Relaxed point defects in Ca2Au3Sb (Pmm2)

Each is one defect in a periodic cell, named by the atoms that it adds and removes. Nearby atoms may have rearranged, and its site needn't be the most stable one. Unless it was free, the lattice is the bulk crystal's, which may come from another functional.

One Ca vacancy (Au24Ca15Sb8), relaxed in r2SCAN:
47
Lattice="-7.1093 0 8.4628 7.1093 -9.2784 0 14.2186 -18.5568 16.9257" pbc="T T T"
Ca 3.555 -4.639 0.012
Au 1.613 -2.354 1.179
Au 5.587 -9.278 2.64
Au 1.867 -4.681 2.662
Ca 3.567 -7.084 3.787
Ca 0 -2.501 3.94
Au 5.524 -9.278 5.389
Au 1.926 -4.681 5.422
Sb 12.267 -16.253 6.783
Sb 5.158 -11.583 6.783
Sb 1.585 -6.995 6.83
Ca 7.109 -9.278 8.341
Ca 7.109 -13.786 8.447
Ca 10.664 -13.918 8.475
Ca 3.3 -9.278 8.521
Au 12.388 -16.254 9.573
Au 5.279 -11.582 9.573
Au -1.613 -6.925 9.642
Au 1.613 -6.925 9.642
Au 12.52 -18.557 11.033
Au 5.243 -13.876 11.125
Au 8.976 -13.876 11.125
Au 1.523 -9.278 11.103
Ca 7.109 -11.675 12.236
Ca 10.652 -16.362 12.25
Ca 3.543 -11.473 12.25
Ca 7.109 -16.056 12.403
Au 12.543 -18.557 13.764
Au 5.183 -13.876 13.884
Au 9.035 -13.876 13.884
Au 1.585 -9.278 13.852
Sb 9.061 -16.253 15.246
Sb 1.951 -11.583 15.246
Sb 12.633 -20.84 15.292
Sb 15.804 -20.84 15.292
Ca 7.109 -14.049 16.91
Ca 10.919 -18.557 16.984
Au 8.94 -16.254 18.036
Au 1.831 -11.582 18.036
Au 12.605 -20.91 18.105
Au 8.808 -18.557 19.496
Au 12.352 -23.238 19.588
Ca 10.676 -20.751 20.713
Ca 7.109 -16.16 20.699
Au 8.785 -18.557 22.227
Au 12.293 -23.238 22.347
Sb 12.633 -25.552 23.755

One Au vacancy (Au23Ca16Sb8), relaxed in r2SCAN:
47
Lattice="-7.1093 0 8.4628 7.1093 -9.2784 0 14.2186 -18.5568 16.9257" pbc="T T T"
Au 1.777 -2.352 1.194
Au 5.377 -9.278 2.636
Au 1.777 -4.678 2.661
Ca 3.55 -6.967 3.801
Ca -0.019 -2.356 3.845
Au 5.235 -9.278 5.36
Au 1.777 -4.626 5.411
Sb 12.431 -16.245 6.803
Sb 5.322 -11.591 6.803
Sb 1.777 -6.976 6.835
Ca 7.123 -13.886 8.447
Ca 14.207 -18.557 8.486
Ca 0.005 -9.278 8.504
Ca 3.55 -9.278 8.504
Au 12.417 -16.237 9.61
Au 5.308 -11.598 9.61
Au 8.887 -11.598 9.566
Au -1.754 -6.959 9.61
Au 1.777 -6.927 9.657
Au 12.396 -18.557 11.099
Au 5.332 -13.918 11.089
Au 8.887 -13.879 11.123
Au 1.777 -9.278 11.147
Ca 10.683 -16.2 12.308
Ca 3.573 -11.635 12.308
Ca 7.114 -11.59 12.264
Ca -0.019 -6.922 12.308
Au 12.539 -18.557 13.823
Au 5.332 -13.918 13.827
Au 8.887 -13.931 13.874
Sb 8.887 -16.337 15.194
Sb 1.777 -11.498 15.194
Sb 12.451 -20.869 15.265
Ca 17.76 -23.228 16.91
Ca 10.676 -18.557 16.949
Ca 3.541 -13.886 16.91
Ca 7.123 -13.95 16.91
Au 8.887 -16.237 18.029
Au 12.465 -20.876 18.072
Au 8.887 -18.557 19.542
Au 12.441 -23.196 19.552
Ca 10.659 -20.868 20.727
Ca 7.114 -16.245 20.727
Au 12.441 -23.196 22.29
Au 8.887 -18.557 22.278
Sb 12.451 -25.523 23.728
Sb 8.887 -20.859 23.761

One Sb vacancy (Au24Ca16Sb7), relaxed in r2SCAN:
47
Lattice="-7.1093 0 8.4628 7.1093 -9.2784 0 14.2186 -18.5568 16.9257" pbc="T T T"
Ca 7.119 -9.303 0.071
Au 5.327 -6.959 1.142
Au 5.296 -9.278 2.632
Au 1.777 -4.664 2.591
Ca 3.552 -6.959 3.769
Ca -0.015 -2.311 3.827
Au 1.777 -4.625 5.335
Au 5.289 -9.271 5.37
Sb 12.17 -16.237 6.808
Sb 5.332 -11.598 6.808
Sb 8.887 -11.602 6.833
Sb 1.777 -6.959 6.809
Ca 7.119 -13.893 8.534
Ca 3.545 -9.303 8.534
Au 5.332 -11.598 9.605
Au 8.887 -11.603 9.634
Au -5.332 -2.314 9.634
Au 1.777 -6.959 9.662
Au 12.477 -18.556 11.095
Au 5.296 -13.918 11.095
Au 8.887 -13.924 11.144
Au 1.777 -9.272 11.144
Ca 3.569 -11.589 12.29
Ca 7.095 -11.607 12.29
Ca 10.666 -16.237 12.415
Ca -0.002 -6.959 12.415
Au 12.485 -18.549 13.832
Au 5.289 -13.925 13.832
Au 8.887 -14.08 13.899
Au 1.777 -9.116 13.899
Sb 12.441 -20.876 15.271
Ca 17.771 -23.281 16.813
Ca 7.111 -18.471 16.813
Ca 10.662 -18.471 16.813
Ca 7.111 -14.003 16.813
Ca 3.545 -13.893 16.996
Au 8.887 -16.237 17.946
Au 12.441 -20.876 18.068
Au 5.337 -16.237 18.067
Au 8.887 -18.532 19.517
Au 12.477 -23.197 19.557
Ca 7.112 -16.237 20.695
Ca 10.679 -20.885 20.753
Au 12.485 -23.203 22.295
Au 8.887 -18.571 22.261
Sb 12.712 -25.516 23.733
Sb 8.887 -20.872 23.758
